Relaxed structures: P-4m2 Ga2AsP(100) [zincblende (110)] on Fm-3m CaS(100)

3 cells of Ga2AsP(100) on 4 of CaS(100), with [001] along [001]; the film is strained by +2.2% and −3.1% in the plane and −0.2% along its normal. The learned potential PET-MAD placed the film on the substrate, for up to three pairs of terminations. DFT then relaxed up to 6 Å on each side of the interface, with the rest of the substrate held and the rest of the film rigid, and the same atoms of each slab alone.

The strained slab of P-4m2 Ga2AsP(100) [zincblende (110)] alone (18 As, 36 Ga and 18 P atoms), relaxed in r2SCAN+rVV10:
72
Lattice="4.0193 4.0193 0 -8.0386 8.0386 0 0 0 35.84" pbc="T T F"
P 1.79 4.552 6.965
P -0.89 7.231 6.965
P -3.57 9.911 6.965
Ga 2.298 2.38 7.529
Ga -0.382 5.06 7.529
Ga -3.062 7.739 7.529
Ga 2.619 5.383 9.025
Ga -0.061 8.063 9.024
Ga -2.74 10.742 9.025
As 0.996 1.081 9.067
As -1.684 3.76 9.067
As -4.364 6.44 9.067
Ga 2.033 2.12 11.033
P 1.684 4.45 11.019
Ga -0.646 4.8 11.033
P -0.996 7.13 11.019
Ga -3.326 7.479 11.033
P -3.675 9.809 11.019
As 1.004 1.093 12.977
As -1.675 3.772 12.977
Ga 2.631 5.396 12.975
As -4.355 6.452 12.977
Ga -0.048 8.075 12.975
Ga -2.728 10.755 12.975
Ga 2.019 2.125 14.93
P 1.667 4.449 14.929
Ga -0.66 4.804 14.93
P -1.012 7.128 14.929
Ga -3.34 7.484 14.93
P -3.692 9.808 14.929
As 1.004 1.093 16.883
As -1.675 3.772 16.883
Ga 2.631 5.396 16.881
As -4.355 6.452 16.883
Ga -0.048 8.075 16.881
Ga -2.728 10.755 16.881
Ga 2.019 2.125 18.836
P 1.667 4.449 18.835
Ga -0.66 4.804 18.836
P -1.012 7.128 18.835
Ga -3.34 7.484 18.836
P -3.692 9.808 18.835
As 1.004 1.093 20.79
As -1.675 3.772 20.79
Ga 2.631 5.396 20.787
As -4.355 6.452 20.79
Ga -0.048 8.075 20.787
Ga -2.728 10.755 20.787
Ga 2.019 2.125 22.742
P 1.667 4.449 22.741
Ga -0.66 4.804 22.742
P -1.012 7.128 22.741
Ga -3.34 7.484 22.742
P -3.692 9.808 22.741
As 1.03 1.122 24.724
Ga -1.373 1.399 24.662
As -1.65 3.802 24.724
Ga -4.053 4.079 24.662
As -4.33 6.481 24.724
Ga -6.732 6.758 24.662
P 1.675 4.441 26.606
P -1.005 7.121 26.606
P -3.684 9.8 26.606
Ga 2.025 2.113 26.764
Ga -0.654 4.792 26.764
Ga -3.334 7.472 26.764
Ga -1.088 1.674 28.117
Ga -3.767 4.354 28.117
Ga -6.447 7.033 28.117
As 1.12 1.202 28.874
As -1.559 3.882 28.874
As -4.239 6.561 28.874

The interface (18 As, 28 Ca, 36 Ga, 18 P and 28 S atoms), relaxed in r2SCAN+rVV10:
128
Lattice="4.0193 4.0193 0 -8.0386 8.0386 0 0 0 56" pbc="T T F"
S -2.006 2.008 6.963
Ca -4.016 4.017 7.045
Ca 0.003 4.017 7.045
S -6.026 6.027 6.963
S -2.006 6.027 6.963
Ca -8.035 8.036 7.045
Ca -4.016 8.036 7.045
S -6.026 10.046 6.963
S 0 -0.001 9.838
Ca -2.007 2.009 9.803
S -4.019 4.019 9.838
S 0 4.019 9.838
Ca -6.027 6.028 9.803
Ca -2.007 6.028 9.803
S -4.019 8.038 9.838
Ca -6.027 10.047 9.803
Ca 0 0 12.661
S -2.01 2.01 12.661
S 2.01 2.01 12.661
Ca -4.019 4.019 12.661
Ca 0 4.019 12.661
S -6.029 6.029 12.661
S -2.01 6.029 12.661
Ca -4.019 8.039 12.661
S 0 0 15.503
Ca -2.01 2.01 15.503
Ca 2.01 2.01 15.503
S -4.019 4.019 15.503
S 0 4.019 15.503
Ca -6.029 6.029 15.503
Ca -2.01 6.029 15.503
S -4.019 8.039 15.503
Ca 0 0 18.345
S -2.01 2.01 18.345
S 2.01 2.01 18.345
Ca -4.019 4.019 18.345
Ca 0 4.019 18.345
S -6.029 6.029 18.345
S -2.01 6.029 18.345
Ca -4.019 8.039 18.345
Ca -2.007 2.009 21.201
S 0.001 4.022 21.183
S 4.004 4.01 21.18
Ca -6.025 6.034 21.191
Ca -2.024 6.021 21.19
S -4.012 8.042 21.165
S -0.008 8.022 21.185
Ca -6.037 10.032 21.186
Ca 0.008 4.027 23.962
Ca 3.99 3.99 23.986
S -2.057 6 24.04
S -6.003 6.057 24.006
Ca -0.026 8.008 23.985
Ca -4.004 8.051 23.959
S -6.057 9.997 24.019
S -1.991 2.021 24.055
As 2.268 3.348 27.14
As -0.435 6.028 27.129
As -3.163 8.642 27.136
Ga -2.673 6.428 27.843
Ga 0.057 3.824 27.89
Ga -5.369 9.149 27.858
Ga -2.226 9.588 29.227
Ga 3.124 4.248 29.268
Ga 0.48 6.886 29.257
P -1.202 2.564 29.391
P -3.918 5.192 29.37
P -6.608 7.898 29.377
As 2.145 3.23 31.286
Ga -0.251 3.518 31.347
As -0.537 5.914 31.28
Ga -2.944 6.186 31.32
As -3.212 8.591 31.262
Ga -5.615 8.863 31.326
P -1.224 2.545 33.255
Ga 3.147 4.24 33.257
P -3.904 5.224 33.255
Ga 0.467 6.92 33.257
P -6.583 7.904 33.255
Ga -2.212 9.599 33.257
As 2.132 3.208 35.21
Ga -0.261 3.492 35.208
As -0.548 5.887 35.21
Ga -2.94 6.171 35.208
As -3.227 8.567 35.21
Ga -5.62 8.851 35.208
P -1.224 2.545 37.161
Ga 3.147 4.24 37.163
P -3.904 5.224 37.161
Ga 0.467 6.92 37.163
P -6.583 7.904 37.161
Ga -2.212 9.599 37.163
As 2.132 3.208 39.116
Ga -0.261 3.492 39.114
As -0.548 5.887 39.116
Ga -2.94 6.171 39.114
As -3.227 8.567 39.116
Ga -5.62 8.851 39.114
P -1.224 2.545 41.068
Ga 3.147 4.24 41.069
P -3.904 5.224 41.068
Ga 0.467 6.92 41.069
P -6.583 7.904 41.068
Ga -2.212 9.599 41.069
As 2.132 3.208 43.022
Ga -0.261 3.492 43.02
As -0.548 5.887 43.022
Ga -2.94 6.171 43.02
As -3.227 8.567 43.022
Ga -5.62 8.851 43.02
P -1.202 2.547 44.976
Ga 3.164 4.233 44.963
P -3.881 5.226 44.976
Ga 0.485 6.913 44.963
P -6.561 7.906 44.976
Ga -2.195 9.592 44.963
As 2.131 3.196 46.927
As -0.549 5.876 46.927
As -3.228 8.555 46.927
Ga -0.262 3.484 46.975
Ga -2.942 6.163 46.975
Ga -5.621 8.843 46.975
Ga 3.429 4.487 48.473
Ga 0.749 7.167 48.473
Ga -1.93 9.847 48.473
P -1.096 2.642 49.03
P -3.776 5.322 49.03
P -6.455 8.001 49.03

The strained slab of P-4m2 Ga2AsP(100) [zincblende (110)] alone (18 As, 36 Ga and 18 P atoms), relaxed in r2SCAN+rVV10:
72
Lattice="4.0193 4.0193 0 -8.0386 8.0386 0 0 0 35.84" pbc="T T F"
As 2.236 3.312 6.968
As -0.443 5.992 6.968
As -3.122 8.671 6.968
Ga 0.028 3.784 7.721
Ga -2.652 6.463 7.721
Ga -5.331 9.142 7.722
Ga 3.139 4.22 9.079
Ga 0.459 6.9 9.079
Ga -2.22 9.579 9.079
P -1.231 2.53 9.23
P -3.91 5.21 9.23
P -6.59 7.889 9.23
As 2.14 3.227 11.116
As -0.54 5.906 11.116
As -3.219 8.586 11.116
Ga -0.264 3.503 11.177
Ga -2.943 6.183 11.177
Ga -5.623 8.862 11.177
P -1.241 2.534 13.098
Ga 3.13 4.23 13.099
P -3.92 5.214 13.098
Ga 0.451 6.909 13.099
P -6.6 7.894 13.098
Ga -2.229 9.589 13.099
As 2.115 3.197 15.052
Ga -0.277 3.481 15.05
As -0.564 5.877 15.052
Ga -2.957 6.161 15.05
As -3.244 8.557 15.052
Ga -5.636 8.84 15.05
P -1.241 2.534 17.004
Ga 3.13 4.23 17.005
P -3.92 5.214 17.004
Ga 0.451 6.909 17.005
P -6.6 7.894 17.004
Ga -2.229 9.589 17.005
As 2.115 3.197 18.958
Ga -0.277 3.481 18.956
As -0.564 5.877 18.958
Ga -2.957 6.161 18.956
As -3.244 8.557 18.958
Ga -5.636 8.84 18.956
P -1.241 2.534 20.91
Ga 3.13 4.23 20.912
P -3.92 5.214 20.91
Ga 0.451 6.909 20.912
P -6.6 7.894 20.91
Ga -2.229 9.589 20.912
As 2.115 3.197 22.864
Ga -0.277 3.481 22.863
As -0.564 5.877 22.864
Ga -2.957 6.161 22.863
As -3.244 8.557 22.864
Ga -5.636 8.84 22.863
P -1.218 2.537 24.818
Ga 3.148 4.223 24.805
P -3.898 5.216 24.818
Ga 0.468 6.902 24.805
P -6.577 7.896 24.818
Ga -2.211 9.582 24.805
As 2.115 3.186 26.769
Ga -0.279 3.473 26.817
As -0.565 5.865 26.769
Ga -2.958 6.153 26.817
As -3.245 8.545 26.769
Ga -5.638 8.832 26.817
Ga 3.412 4.477 28.315
Ga 0.733 7.157 28.315
Ga -1.947 9.836 28.315
P -1.113 2.632 28.872
P -3.792 5.311 28.872
P -6.472 7.991 28.872
